Relaxed surfaces of Se5Bi2Ca2LaO (P3m1)

Miller indices refer to the conventional cell with roughly a = 4.1 Å, c = 19.5 Å. A slab's termination, or an adsorbate's site, needn't be the most stable one. Unless it was free, the lattice is the bulk crystal's, which may come from another functional.

A (0001) slab (2 Bi, 2 Ca, 1 La, 1 O and 5 Se atoms), relaxed in RPBE with the first 6 atoms held:
11
Lattice="4.2011 0 0 -2.1005 3.6382 0 0 0 32.7192" pbc="T T F"
Se 2.101 1.213 11.678
Bi 0 0 13.376
Se 0 2.425 15.269
Ca 2.101 1.213 17.144
Se 0 0 18.804
Ca 0 2.425 20.678
Se 0 0 7.783
Bi 0 2.425 9.268
Se 2.101 1.213 22.403
La 0 0 24.486
O 0 2.425 25.025

A (0001) slab with H added as an adsorbate (6 Bi, 6 Ca, 1 H, 3 La, 3 O and 15 Se atoms), relaxed in RPBE with the first 27 atoms held:
34
Lattice="0 7.2765 0 -6.3016 3.6382 0 0 0 32.7192" pbc="T T F"
O -4.201 2.425 6.444
O 0 2.425 6.444
O -2.101 6.064 6.444
La 0 0 6.983
La -2.101 3.638 6.983
La -4.201 7.276 6.983
Se -2.101 1.213 9.066
Se -4.201 4.851 9.066
Se 0 4.851 9.066
Ca -4.201 2.425 10.791
Ca 0 2.425 10.791
Ca -2.101 6.064 10.791
Se 0 0 12.665
Se -2.101 3.638 12.665
Se -4.201 7.276 12.665
Ca -2.101 1.213 14.325
Ca -4.201 4.851 14.325
Ca 0 4.851 14.325
Se -4.201 2.425 16.2
Se 0 2.425 16.2
Se -2.101 6.064 16.2
Bi 0 0 18.093
Bi -2.101 3.638 18.093
Bi -4.201 7.276 18.093
Se -2.101 1.213 19.791
Se -4.201 4.851 19.791
Se 0 4.851 19.791
Bi -4.243 2.839 23.704
Bi -2.48 5.893 23.704
Bi -5.781 5.763 24.747
Se -0.131 6.592 25.26
Se -3.673 7.732 25.26
Se -2.324 3.767 25.37
H -5.238 5.449 26.444

A (0001) slab with H added as an adsorbate (6 Bi, 6 Ca, 1 H, 3 La, 3 O and 15 Se atoms), relaxed in RPBE with the first 27 atoms held:
34
Lattice="0 7.2765 0 -6.3016 3.6382 0 0 0 32.7192" pbc="T T F"
O -4.201 2.425 6.444
O 0 2.425 6.444
O -2.101 6.064 6.444
La 0 0 6.983
La -2.101 3.638 6.983
La -4.201 7.276 6.983
Se -2.101 1.213 9.066
Se -4.201 4.851 9.066
Se 0 4.851 9.066
Ca -4.201 2.425 10.791
Ca 0 2.425 10.791
Ca -2.101 6.064 10.791
Se 0 0 12.665
Se -2.101 3.638 12.665
Se -4.201 7.276 12.665
Ca -2.101 1.213 14.325
Ca -4.201 4.851 14.325
Ca 0 4.851 14.325
Se -4.201 2.425 16.2
Se 0 2.425 16.2
Se -2.101 6.064 16.2
Bi 0 0 18.093
Bi -2.101 3.638 18.093
Bi -4.201 7.276 18.093
Se -2.101 1.213 19.791
Se -4.201 4.851 19.791
Se 0 4.851 19.791
Bi 0 2.425 22.302
Bi -2.101 6.064 22.302
H -4.201 2.425 22.37
Se -0.457 0.264 23.996
Se -1.644 3.902 23.996
Se -4.201 6.749 23.996
Bi -4.201 2.425 24.179

A (0001) slab with H added as an adsorbate (6 Bi, 6 Ca, 1 H, 3 La, 3 O and 15 Se atoms), relaxed in RPBE with the first 27 atoms held:
34
Lattice="0 7.2765 0 -6.3016 3.6382 0 0 0 32.7192" pbc="T T F"
O -4.201 2.425 6.444
O 0 2.425 6.444
O -2.101 6.064 6.444
La 0 0 6.983
La -2.101 3.638 6.983
La -4.201 7.276 6.983
Se -2.101 1.213 9.066
Se -4.201 4.851 9.066
Se 0 4.851 9.066
Ca -4.201 2.425 10.791
Ca 0 2.425 10.791
Ca -2.101 6.064 10.791
Se 0 0 12.665
Se -2.101 3.638 12.665
Se -4.201 7.276 12.665
Ca -2.101 1.213 14.325
Ca -4.201 4.851 14.325
Ca 0 4.851 14.325
Se -4.201 2.425 16.2
Se 0 2.425 16.2
Se -2.101 6.064 16.2
Bi 0 0 18.093
Bi -2.101 3.638 18.093
Bi -4.201 7.276 18.093
Se -2.101 1.213 19.791
Se -4.201 4.851 19.791
Se 0 4.851 19.791
H -4.201 4.851 24.139
Bi -4.201 2.606 24.604
Bi -6.145 5.973 24.604
Bi -2.257 5.973 24.604
Se -1.944 3.548 26.044
Se -0.157 7.186 26.044
Se -4.201 7.458 26.044

A (0001) slab with H added as an adsorbate (6 Bi, 6 Ca, 1 H, 3 La, 3 O and 15 Se atoms), relaxed in RPBE with the first 27 atoms held:
34
Lattice="0 7.2765 0 -6.3016 3.6382 0 0 0 32.7192" pbc="T T F"
O -4.201 2.425 6.444
O 0 2.425 6.444
O -2.101 6.064 6.444
La 0 0 6.983
La -2.101 3.638 6.983
La -4.201 7.276 6.983
Se -2.101 1.213 9.066
Se -4.201 4.851 9.066
Se 0 4.851 9.066
Ca -4.201 2.425 10.791
Ca 0 2.425 10.791
Ca -2.101 6.064 10.791
Se 0 0 12.665
Se -2.101 3.638 12.665
Se -4.201 7.276 12.665
Ca -2.101 1.213 14.325
Ca -4.201 4.851 14.325
Ca 0 4.851 14.325
Se -4.201 2.425 16.2
Se 0 2.425 16.2
Se -2.101 6.064 16.2
Bi 0 0 18.093
Bi -2.101 3.638 18.093
Bi -4.201 7.276 18.093
Se -2.101 1.213 19.791
Se -4.201 4.851 19.791
Se 0 4.851 19.791
Bi -4.159 9.452 24.522
Bi -0.134 2.332 24.567
Se -4.4 7.099 25.92
Se -2.25 3.296 26.026
Bi -0.183 7.009 26.245
Se -5.13 4.319 28.368
H -5.286 10.274 29.033

A (0001) slab (6 Bi, 6 Ca, 3 La, 3 O and 15 Se atoms), relaxed in RPBE with the first 27 atoms held:
33
Lattice="0 7.2765 0 -6.3016 3.6382 0 0 0 32.7192" pbc="T T F"
O -4.201 2.425 6.444
O 0 2.425 6.444
O -2.101 6.064 6.444
La 0 0 6.983
La -2.101 3.638 6.983
La -4.201 7.276 6.983
Se -2.101 1.213 9.066
Se -4.201 4.851 9.066
Se 0 4.851 9.066
Ca -4.201 2.425 10.791
Ca 0 2.425 10.791
Ca -2.101 6.064 10.791
Se 0 0 12.665
Se -2.101 3.638 12.665
Se -4.201 7.276 12.665
Ca -2.101 1.213 14.325
Ca -4.201 4.851 14.325
Ca 0 4.851 14.325
Se -4.201 2.425 16.2
Se 0 2.425 16.2
Se -2.101 6.064 16.2
Bi 0 0 18.093
Bi -2.101 3.638 18.093
Bi -4.201 7.276 18.093
Se -2.101 1.213 19.791
Se -4.201 4.851 19.791
Se 0 4.851 19.791
Bi 0 2.425 22.307
Bi -2.101 6.064 22.307
Bi -4.201 2.425 23.329
Se -0.353 0.204 23.962
Se -1.748 3.842 23.962
Se -4.201 6.869 23.962
